Relaxed structures: Pnma CaTiO3(010) on I4/mmm K2HgO2(001)

1 cell of CaTiO3(010) on 2 of K2HgO2(001), with [100] along [1-10]; the film is strained by +1.7% and +0.2% in the plane and −0.4% along its normal. The learned potential PET-MAD placed the film on the substrate, for up to three pairs of terminations. DFT then relaxed up to 6 Å on each side of the interface, with the rest of the substrate held and the rest of the film rigid, and the same atoms of each slab alone.

The interface (10 Ca, 6 Hg, 12 K, 42 O and 10 Ti atoms), relaxed in r2SCAN+rVV10:
80
Lattice="3.856 3.856 0 -3.856 3.856 0 0 0 51.2" pbc="T T F"
K -1.921 1.931 6.878
K -1.921 5.787 6.878
O -3.848 3.859 7.299
O 0.008 3.859 7.299
Hg -3.852 3.859 9.274
Hg 0.004 3.859 9.274
O -0.005 3.855 11.244
O 3.851 3.855 11.244
K -1.928 1.928 11.63
K 1.928 1.928 11.63
K 0 0 13.869
K 0 3.856 13.869
O -1.928 1.928 14.26
O 1.928 1.928 14.26
Hg -1.928 1.928 16.246
Hg 1.928 1.928 16.246
O -1.928 1.928 18.233
O 1.928 1.928 18.233
K 0 0 18.624
K 0 3.856 18.624
K -1.928 1.928 20.863
K 1.928 1.928 20.863
O -3.85 3.853 21.254
O -0.003 3.861 21.253
Hg 0.009 3.836 23.217
Hg 3.829 3.873 23.217
O 0.032 3.793 25.174
O 3.775 3.908 25.174
K 1.905 1.929 25.45
K 1.912 5.777 25.45
O -1.958 3.797 27.197
O -0.077 5.772 27.195
Ti -3.812 3.863 27.336
Ti -0.01 3.918 27.337
O 0.015 1.911 27.516
O 1.893 3.889 27.515
Ca -1.874 1.989 29.106
Ca 1.971 2 29.104
O -0.304 4.061 29.196
O 0.185 7.423 29.197
O 0.321 1.941 30.802
O 1.923 4.195 30.805
Ti -0.067 3.761 31.1
Ti 3.744 3.806 31.1
O -1.926 3.55 31.376
O -0.323 5.804 31.378
O -0.249 0.358 32.977
O 0.339 3.621 32.976
Ca -2.078 5.602 32.977
Ca 1.728 5.652 32.976
O -1.957 3.556 34.573
O -0.321 5.778 34.572
Ti -0.027 3.85 34.874
Ti 3.828 3.849 34.874
O 0.263 1.923 35.176
O 1.9 4.145 35.174
Ca -1.785 2.047 36.771
Ca 2.02 2.095 36.771
O -0.396 4.079 36.772
O 0.193 7.342 36.772
O 0.263 1.923 38.367
O 1.9 4.145 38.368
Ti -0.028 3.849 38.669
Ti 3.827 3.849 38.67
O -1.956 3.556 38.971
O -0.321 5.778 38.973
O -0.251 0.352 40.545
O 0.328 3.626 40.546
Ca -2.082 5.624 40.513
Ca 1.751 5.65 40.513
O -1.978 3.509 42.176
O -0.371 5.758 42.177
Ti 0.022 0.04 42.498
Ti 0.025 3.896 42.499
O 0.292 1.915 42.74
O 1.891 4.173 42.741
Ca -1.845 2.182 44.105
Ca -1.694 5.881 44.103
O -0.392 4.009 44.331
O 0.13 7.344 44.332

The strained slab of Pnma CaTiO3(010) alone (10 Ca, 30 O and 10 Ti atoms), relaxed in r2SCAN+rVV10:
50
Lattice="3.856 3.856 0 -3.856 3.856 0 0 0 30.72" pbc="T T F"
O -1.975 3.634 6.727
O -0.239 5.753 6.725
Ti -3.746 3.844 7.065
Ti -0.029 3.983 7.064
O 0.08 1.863 7.23
O 1.847 3.952 7.23
Ca -1.795 1.966 8.7
Ca 1.949 2.079 8.702
O -0.386 4.112 8.859
O 0.238 7.342 8.859
O 0.277 1.946 10.429
O 1.929 4.15 10.43
Ti -0.081 3.768 10.77
Ti 3.75 3.794 10.769
O -1.925 3.588 11.08
O -0.285 5.804 11.081
O -0.248 0.36 12.634
O 0.341 3.623 12.634
Ca -2.076 5.604 12.634
Ca 1.73 5.654 12.634
O -1.955 3.558 14.23
O -0.319 5.78 14.229
Ti -0.026 3.852 14.532
Ti 3.83 3.851 14.532
O 0.265 1.925 14.834
O 1.902 4.147 14.832
Ca -1.783 2.049 16.429
Ca 2.022 2.097 16.428
O -0.394 4.081 16.429
O 0.195 7.344 16.429
O 0.265 1.925 18.024
O 1.902 4.147 18.026
Ti -0.026 3.851 18.327
Ti 3.829 3.851 18.327
O -1.954 3.558 18.628
O -0.319 5.78 18.631
O -0.249 0.354 20.202
O 0.329 3.628 20.203
Ca -2.08 5.626 20.171
Ca 1.753 5.652 20.17
O -1.976 3.511 21.834
O -0.369 5.76 21.835
Ti 0.024 0.042 22.156
Ti 0.027 3.898 22.157
O 0.294 1.917 22.398
O 1.893 4.175 22.398
Ca -1.843 2.184 23.762
Ca -1.692 5.883 23.761
O -0.39 4.011 23.989
O 0.132 7.346 23.989

The interface (10 Ca, 6 Hg, 12 K, 42 O and 10 Ti atoms), relaxed in r2SCAN+rVV10:
80
Lattice="3.856 3.856 0 -3.856 3.856 0 0 0 51.2" pbc="T T F"
K -1.921 1.931 6.619
K -1.921 5.787 6.619
O -3.848 3.859 7.04
O 0.008 3.859 7.04
Hg -3.852 3.859 9.014
Hg 0.004 3.859 9.014
O -0.005 3.855 10.985
O 3.851 3.855 10.985
K -1.928 1.928 11.371
K 1.928 1.928 11.371
K 0 0 13.61
K 0 3.856 13.61
O -1.928 1.928 14.001
O 1.928 1.928 14.001
Hg -1.928 1.928 15.987
Hg 1.928 1.928 15.987
O -1.928 1.928 17.974
O 1.928 1.928 17.974
K 0 0 18.365
K 0 3.856 18.365
K -1.928 1.928 20.604
K 1.928 1.928 20.604
O -0.001 0.003 20.995
O 0.003 3.855 20.995
Hg -0.026 0.026 22.963
Hg 0.024 3.831 22.962
O -0.039 0.039 24.929
O 0.037 3.818 24.929
K -1.947 1.965 25.014
K -1.892 5.767 25.015
O -1.903 5.249 27.373
O 1.393 5.81 27.373
Ca -3.762 3.844 27.507
Ca -0.014 3.951 27.508
O -0.163 2.109 28.929
O 2.109 3.693 28.928
Ti -2.023 5.682 29.213
Ti 1.823 5.692 29.213
O -2.426 3.683 29.532
O -0.173 5.287 29.531
O 1.545 2.14 31.138
O 2.138 5.401 31.138
Ca -0.313 3.578 31.174
Ca -0.278 7.4 31.174
O -2.374 3.703 32.722
O -0.154 5.337 32.723
Ti 1.775 1.775 33.024
Ti 1.775 5.631 33.024
O -0.152 2.071 33.324
O 2.066 3.705 33.327
Ca 0.018 3.829 34.922
Ca 3.823 3.877 34.921
O -1.86 5.268 34.922
O 1.407 5.861 34.922
O -0.152 2.071 36.518
O 2.066 3.705 36.517
Ti 1.774 1.775 36.82
Ti 1.775 5.631 36.819
O -2.373 3.703 37.123
O -0.153 5.337 37.121
O 1.554 2.14 38.717
Ca -0.325 3.577 38.717
O 2.142 5.403 38.717
Ca -0.275 7.384 38.717
O -2.345 3.728 40.27
O -0.129 5.367 40.273
Ti 1.699 1.714 40.573
Ti 1.727 5.544 40.575
O -0.13 2.075 40.91
O 2.075 3.727 40.914
O -1.828 5.261 42.485
O 1.411 5.886 42.485
Ca 0.007 3.747 42.636
Ca 3.751 3.861 42.639
O -0.211 1.881 44.118
O 1.884 3.642 44.118
Ti -1.945 5.626 44.28
Ti 1.771 5.767 44.28
O -2.304 3.678 44.624
O -0.177 5.406 44.618

The strained slab of Pnma CaTiO3(010) alone (10 Ca, 30 O and 10 Ti atoms), relaxed in r2SCAN+rVV10:
50
Lattice="3.856 3.856 0 -3.856 3.856 0 0 0 30.72" pbc="T T F"
O -1.912 5.265 6.726
O 1.41 5.799 6.726
Ca -3.737 3.819 6.952
Ca -0.036 3.974 6.952
O -0.154 2.114 8.315
O 2.115 3.701 8.315
Ti 1.83 1.831 8.562
Ti 1.832 5.685 8.562
O -2.424 3.686 8.889
O -0.17 5.287 8.889
O 1.553 2.138 10.507
O 2.138 5.407 10.506
Ca -0.307 3.577 10.552
Ca -0.277 7.404 10.552
O -2.369 3.706 12.089
O -0.149 5.34 12.09
Ti -2.077 5.634 12.391
Ti 1.78 5.634 12.391
O -0.148 2.073 12.691
O 2.07 3.708 12.693
Ca 0.023 3.832 14.288
Ca 3.827 3.88 14.288
O -1.855 5.271 14.289
O 1.411 5.863 14.289
O -0.148 2.073 15.885
O 2.071 3.708 15.884
Ti -2.077 5.633 16.187
Ti 1.779 5.633 16.186
O -2.369 3.706 16.49
O -0.149 5.34 16.488
O 1.558 2.142 18.084
Ca -0.32 3.58 18.083
O 2.147 5.405 18.084
Ca -0.27 7.386 18.084
O -2.341 3.731 19.637
O -0.124 5.369 19.639
Ti 1.704 1.716 19.94
Ti 1.732 5.546 19.942
O -0.125 2.078 20.276
O 2.079 3.729 20.281
O -1.824 5.264 21.851
O 1.416 5.889 21.851
Ca 0.012 3.75 22.002
Ca 3.756 3.864 22.005
O -0.206 1.884 23.485
O 1.889 3.645 23.485
Ti -1.94 5.628 23.646
Ti 1.776 5.769 23.647
O -2.299 3.68 23.99
O -0.172 5.409 23.985
